Relaxed structures from a DFT study of a free-standing 0.87 nm diameter [110] nanowire of CoSi2 (Fm-3m); 18 atoms per repeat

They can include metastable forms, forms that only their symmetry keeps from distorting, and reference structures, such as a clean host or a free molecule. Many lattices were held, and may come from another functional.

A wire (6 Co and 12 Si atoms), relaxed in PBEsol:
18
Lattice="3.757 0 0 0 19.2 0 0 -9.6 16.6277" pbc="T F F"
Si 1.878 4.317 4.708
Co 0 5.418 5.227
Co 1.878 2.22 5.449
Si 1.878 6.57 6.026
Si 0 3.276 6.051
Si 0 5.372 7.5
Si 1.878 8.536 7.472
Si 1.878 2.039 7.677
Co 0 3.246 8.304
Co 1.878 6.354 8.323
Si 0 7.561 8.951
Si 1.878 4.228 9.128
Si 0 1.064 9.156
Si 0 3.03 10.602
Si 1.878 6.324 10.577
Co 0 7.38 11.178
Co 1.878 4.182 11.4
Si 0 5.283 11.92

A wire (6 Co and 12 Si atoms), relaxed in r2SCAN:
18
Lattice="3.757 0 0 0 19.2 0 0 -9.6 16.6277" pbc="T F F"
Si 1.878 4.318 4.709
Co 0 5.43 5.232
Co 1.879 2.216 5.462
Si 0 3.291 6.03
Si 1.878 6.567 6.042
Si 0 5.373 7.513
Si 1.878 8.538 7.467
Si 1.878 2.025 7.691
Co 0 3.235 8.289
Co 1.878 6.365 8.338
Si 0 7.575 8.937
Si 1.878 4.227 9.115
Si 0 1.062 9.161
Si 0 3.033 10.585
Si 1.878 6.309 10.598
Co 0 7.384 11.166
Co 1.878 4.17 11.396
Si 0 5.282 11.918
